Relaxed structures from a DFT study of Al on Ga's site at the antiphase boundary on (110) in GaAs (F-43m); after sliding sideways from the ideal structure

They can include metastable forms, forms that only their symmetry keeps from distorting, and reference structures, such as a clean host or a free molecule. Many lattices were held, and may come from another functional. Learned potentials proposed many of the starting structures, and made any amorphous part.

A periodic cell with the fault and a point defect at one site (1 Al, 108 As and 107 Ga atoms), relaxed in r2SCAN:
216
Lattice="0 11.3437 0 -12.0318 0 0 0 0 36.1827" pbc="T T T"
As 0 4.413 0.95
Ga -10.027 2.995 0.962
Ga -6.016 2.995 0.962
Ga -2.005 2.995 0.962
As -8.022 4.412 0.95
As -4.011 4.412 0.95
Ga -10.027 8.667 0.962
Ga -6.016 8.666 0.962
Ga -2.005 8.667 0.962
As -8.022 10.084 0.95
As -4.011 10.084 0.95
As 0 10.085 0.95
Ga -8.022 0.158 2.948
Ga -4.01 0.159 2.948
Ga 0 0.159 2.949
Ga -8.022 5.83 2.948
Ga -4.01 5.83 2.948
Ga 0 5.831 2.948
As -10.027 1.577 2.976
As -6.016 1.576 2.976
As -2.005 1.577 2.976
As -10.027 7.248 2.976
As -6.016 7.247 2.976
As -2.005 7.248 2.976
Ga -10.026 3.018 4.977
Ga -6.016 3.017 4.976
Ga -2.005 3.018 4.977
As -8.021 4.428 4.952
As -4.011 4.429 4.952
As 0 4.429 4.952
Ga -10.026 8.689 4.977
Ga -6.016 8.689 4.976
Ga -2.005 8.689 4.977
As -8.021 10.1 4.952
As -4.011 10.1 4.952
As 0 10.1 4.952
As -10.026 1.498 6.945
As -6.016 1.497 6.944
As -2.005 1.497 6.945
As -10.026 7.169 6.945
As -6.016 7.169 6.944
As -2.005 7.169 6.945
Ga -8.021 0.042 7.05
Ga -4.01 0.042 7.05
Ga 0 0.041 7.051
Ga -8.021 5.713 7.05
Ga -4.01 5.713 7.05
Ga 0 5.713 7.05
Ga -8.021 4.213 8.942
Ga -4.01 4.213 8.942
Ga 0 4.213 8.942
Ga -8.021 9.885 8.942
Ga -4.01 9.885 8.941
Ga 0.001 9.885 8.943
As -10.026 2.757 9.048
As -6.016 2.756 9.048
As -2.005 2.757 9.048
As -10.026 8.429 9.048
As -6.016 8.428 9.048
As -2.005 8.428 9.048
Ga -10.026 1.237 11.017
Ga -6.015 1.236 11.015
Ga -2.005 1.237 11.016
As -8.021 5.497 11.04
As -4.01 5.496 11.04
As 0.001 5.497 11.039
Ga -10.026 6.908 11.016
Ga -6.015 6.908 11.015
Ga -2.005 6.908 11.016
As -8.021 11.169 11.04
As -4.01 11.169 11.04
As 0.001 11.17 11.04
As -10.026 2.678 13.018
As -6.016 2.676 13.016
As -2.004 2.677 13.017
Ga -8.02 4.094 13.044
Ga -4.01 4.094 13.044
Ga 0.001 4.097 13.043
As -10.026 8.349 13.016
As -6.015 8.348 13.016
As -2.005 8.35 13.016
Ga -8.02 9.766 13.043
Ga -4.011 9.766 13.043
Ga 0.001 9.767 13.044
Ga -10.025 1.258 15.032
Ga -6.015 1.258 15.03
Ga -2.007 1.258 15.031
As -8.022 5.513 15.042
As -4.01 5.513 15.042
As 0 5.512 15.045
Ga -10.027 6.932 15.029
Ga -6.016 6.93 15.03
Ga -2.005 6.932 15.029
As -8.021 11.184 15.041
As -4.01 11.183 15.042
As 0 11.185 15.042
As -10.029 2.678 17.043
As -6.016 2.677 17.041
As -2.003 2.677 17.043
Ga -8.021 4.094 17.042
Ga -4.011 4.094 17.042
Al 0 4.095 17.043
As -10.027 8.348 17.042
As -6.016 8.349 17.041
As -2.005 8.348 17.043
Ga -8.022 9.767 17.042
Ga -4.01 9.766 17.042
Ga 0 9.767 17.042
As -8.022 5.513 19.042
As -4.011 5.513 19.041
As -0.001 5.512 19.039
As -8.021 11.185 19.043
As -4.011 11.184 19.043
As 0 11.185 19.042
Ga -10.025 1.258 19.054
Ga -6.016 1.259 19.053
Ga -2.007 1.257 19.054
Ga -10.028 6.932 19.056
Ga -6.016 6.93 19.052
Ga -2.005 6.932 19.056
Ga -8.021 4.095 21.04
Ga -4.011 4.095 21.04
Ga -0.001 4.097 21.04
Ga -8.021 9.766 21.041
Ga -4.012 9.766 21.041
Ga 0 9.767 21.04
As -10.027 2.678 21.067
As -6.016 2.677 21.067
As -2.005 2.678 21.067
As -10.027 8.35 21.068
As -6.017 8.348 21.067
As -2.006 8.35 21.068
As -8.022 5.497 23.044
As -4.011 5.496 23.043
As 0 5.497 23.044
As -8.022 11.169 23.044
As -4.011 11.169 23.044
As 0 11.169 23.043
Ga -10.027 1.237 23.067
Ga -6.016 1.236 23.068
Ga -2.006 1.237 23.067
Ga -10.027 6.908 23.068
Ga -6.016 6.908 23.068
Ga -2.006 6.908 23.068
As -10.027 2.757 25.036
As -6.016 2.756 25.036
As -2.006 2.756 25.036
As -10.027 8.428 25.036
As -6.017 8.428 25.036
As -2.006 8.428 25.036
Ga -8.021 4.213 25.142
Ga -4.011 4.212 25.142
Ga -0.001 4.212 25.141
Ga -8.021 9.884 25.142
Ga -4.011 9.884 25.142
Ga -0.001 9.884 25.141
Ga -8.022 0.041 27.034
Ga -4.011 0.041 27.034
Ga -0.001 0.041 27.033
Ga -8.022 5.712 27.034
Ga -4.011 5.712 27.034
Ga -0.001 5.712 27.033
As -10.027 1.497 27.139
As -6.016 1.496 27.139
As -2.006 1.497 27.139
As -10.027 7.168 27.139
As -6.016 7.168 27.139
As -2.006 7.168 27.139
Ga -10.027 3.017 29.107
Ga -6.016 3.016 29.108
Ga -2.006 3.017 29.107
As -8.021 4.428 29.132
As -4.011 4.428 29.132
As -0.001 4.428 29.131
Ga -10.027 8.689 29.107
Ga -6.016 8.688 29.108
Ga -2.006 8.689 29.107
As -8.022 10.099 29.132
As -4.011 10.099 29.132
As -0.001 10.1 29.131
Ga -8.022 0.158 31.135
Ga -4.011 0.158 31.135
Ga -0.001 0.159 31.134
As -10.027 1.576 31.107
As -6.016 1.575 31.108
As -2.006 1.576 31.107
Ga -8.022 5.83 31.135
Ga -4.011 5.83 31.135
Ga -0.001 5.83 31.134
As -10.027 7.248 31.107
As -6.017 7.247 31.108
As -2.006 7.248 31.108
Ga -10.027 2.995 33.121
Ga -6.016 2.994 33.121
Ga -2.006 2.995 33.121
As -8.021 4.412 33.133
As -4.011 4.412 33.133
As -0.001 4.413 33.133
Ga -10.027 8.667 33.121
Ga -6.016 8.666 33.122
Ga -2.006 8.667 33.121
As -8.021 10.083 33.133
As -4.011 10.084 33.133
As -0.001 10.084 33.133
Ga -8.022 0.158 35.133
Ga -4.011 0.158 35.133
Ga 0 0.159 35.133
As -10.027 1.577 35.133
As -6.016 1.577 35.133
As -2.006 1.577 35.133
Ga -8.022 5.83 35.133
Ga -4.011 5.83 35.133
Ga 0 5.831 35.132
As -10.027 7.249 35.133
As -6.016 7.248 35.133
As -2.006 7.249 35.133
